Relaxed structures from a DFT study of GaMe3 adsorbed on Ir(111), with a quarter layer of O in fcc hollows (2×2)

They can include metastable forms and reference structures, such as a clean host or a free molecule. Learned potentials proposed many of the starting structures, and made any amorphous part.

A slab (C3GaH9Ir64O4), relaxed in rev-vdW-DF2 with the first 32 atoms held:
81
Lattice="10.9141 0 0 -5.4571 9.4519 0 0 0 29.1885" pbc="T T F"
Ir 0 1.575 5.033
Ir 2.729 1.575 5.033
Ir 5.457 1.575 5.033
Ir 8.186 1.575 5.033
Ir -1.364 3.938 5.033
Ir 1.364 3.938 5.033
Ir 4.092 3.938 5.033
Ir 6.821 3.938 5.033
Ir -2.729 6.302 5.033
Ir 0 6.302 5.033
Ir 2.729 6.302 5.033
Ir 5.457 6.302 5.033
Ir -4.092 8.664 5.033
Ir -1.364 8.664 5.033
Ir 1.364 8.664 5.033
Ir 4.092 8.664 5.033
Ir 1.364 0.788 7.26
Ir 4.092 0.788 7.26
Ir 6.821 0.788 7.26
Ir 9.55 0.788 7.26
Ir 0 3.15 7.26
Ir 2.729 3.15 7.26
Ir 5.457 3.15 7.26
Ir 8.186 3.15 7.26
Ir -1.364 5.514 7.26
Ir 1.364 5.514 7.26
Ir 4.092 5.514 7.26
Ir 6.821 5.514 7.26
Ir -2.729 7.877 7.26
Ir 0 7.877 7.26
Ir 2.729 7.877 7.26
Ir 5.457 7.877 7.26
Ir -1.36 2.365 9.445
Ir 4.096 2.36 9.441
Ir -2.722 4.728 9.441
Ir -0.002 4.728 9.443
Ir 2.733 4.726 9.435
Ir 5.456 4.726 9.439
Ir 1.37 2.358 9.466
Ir 6.823 2.357 9.464
Ir -4.09 7.103 9.464
Ir -1.363 7.092 9.505
Ir 1.362 7.104 9.464
Ir 4.094 7.092 9.463
Ir -5.447 9.445 9.458
Ir -2.733 9.441 9.468
Ir 0.006 9.441 9.462
Ir 2.722 9.444 9.463
Ir -1.365 3.924 11.638
Ir 4.094 3.937 11.625
Ir 0.054 1.624 11.692
Ir 2.686 1.614 11.695
Ir 5.5 1.616 11.697
Ir 8.13 1.621 11.686
Ir 1.368 3.887 11.699
Ir 6.817 3.887 11.699
Ir -2.728 6.293 11.715
Ir 0 6.293 11.718
Ir 2.779 6.319 11.69
Ir 5.402 6.318 11.691
Ir -1.365 8.649 11.722
Ir 4.091 8.601 11.679
Ir -4.111 8.676 11.755
Ir 1.383 8.677 11.754
O 9.548 0.8 12.918
O 4.094 0.863 12.972
O 1.437 5.476 12.978
O 6.747 5.475 12.976
Ga -1.369 7.038 13.698
C -4.195 8.725 13.872
C 1.449 8.73 13.873
H -5.096 9.262 14.197
H 2.35 9.268 14.198
H -4.237 7.697 14.26
H 1.489 7.702 14.262
H -3.31 9.252 14.26
H 0.564 9.257 14.258
C -1.372 6.984 15.647
H -0.482 6.44 15.986
H -2.281 6.47 15.985
H -1.356 8.01 16.036

A slab (C3GaH9Ir64O4), relaxed in vdW-DF2 with the first 32 atoms held:
81
Lattice="11.2731 0 0 -5.6365 9.7628 0 0 0 30.1484" pbc="T T F"
Ir 0 1.627 5.198
Ir 2.818 1.627 5.198
Ir 5.637 1.627 5.198
Ir 8.455 1.627 5.198
Ir -1.409 4.068 5.198
Ir 1.409 4.068 5.198
Ir 4.227 4.068 5.198
Ir 7.045 4.068 5.198
Ir -2.818 6.509 5.198
Ir 0 6.509 5.198
Ir 2.818 6.509 5.198
Ir 5.637 6.509 5.198
Ir -4.227 8.949 5.198
Ir -1.409 8.949 5.198
Ir 1.409 8.949 5.198
Ir 4.227 8.949 5.198
Ir 1.409 0.814 7.499
Ir 4.227 0.814 7.499
Ir 7.045 0.814 7.499
Ir 9.864 0.814 7.499
Ir 0 3.254 7.499
Ir 2.818 3.254 7.499
Ir 5.637 3.254 7.499
Ir 8.455 3.254 7.499
Ir -1.409 5.695 7.499
Ir 1.409 5.695 7.499
Ir 4.227 5.695 7.499
Ir 7.045 5.695 7.499
Ir -2.818 8.136 7.499
Ir 0 8.136 7.499
Ir 2.818 8.136 7.499
Ir 5.637 8.136 7.499
Ir 4.229 2.435 9.738
Ir -2.81 4.888 9.741
Ir -0.004 4.889 9.745
Ir 2.824 4.882 9.729
Ir 5.635 4.884 9.734
Ir -1.406 2.442 9.75
Ir 1.411 2.434 9.766
Ir 7.045 2.434 9.765
Ir -4.221 7.338 9.771
Ir -1.411 7.328 9.813
Ir 1.401 7.339 9.771
Ir 4.226 7.329 9.761
Ir -2.82 9.748 9.776
Ir 0.006 9.746 9.77
Ir -5.623 9.754 9.766
Ir 2.811 9.755 9.773
Ir -1.409 4.046 12.005
Ir 4.229 4.066 11.992
Ir 0.114 1.714 12.089
Ir 2.743 1.696 12.098
Ir 5.708 1.694 12.103
Ir 8.336 1.715 12.082
Ir 1.421 3.989 12.106
Ir 7.034 3.988 12.106
Ir -2.787 6.518 12.124
Ir -0.035 6.519 12.127
Ir 2.897 6.534 12.09
Ir 5.547 6.535 12.091
Ir 4.226 8.815 12.071
Ir -1.412 8.889 12.126
Ir -4.252 8.967 12.17
Ir 1.437 8.969 12.167
O 9.861 0.826 13.181
O 4.226 0.889 13.306
O 1.483 5.657 13.329
O 6.965 5.658 13.326
Ga -1.412 7.24 14.176
C -4.359 9.028 14.336
C 1.525 9.033 14.334
H -5.259 9.559 14.639
H 2.422 9.569 14.639
H -4.395 8.007 14.717
H 1.564 8.012 14.716
H -3.482 9.554 14.718
H 0.645 9.554 14.714
C -1.421 7.249 16.171
H -2.315 6.732 16.516
H -0.526 6.739 16.523
H -1.426 8.283 16.513
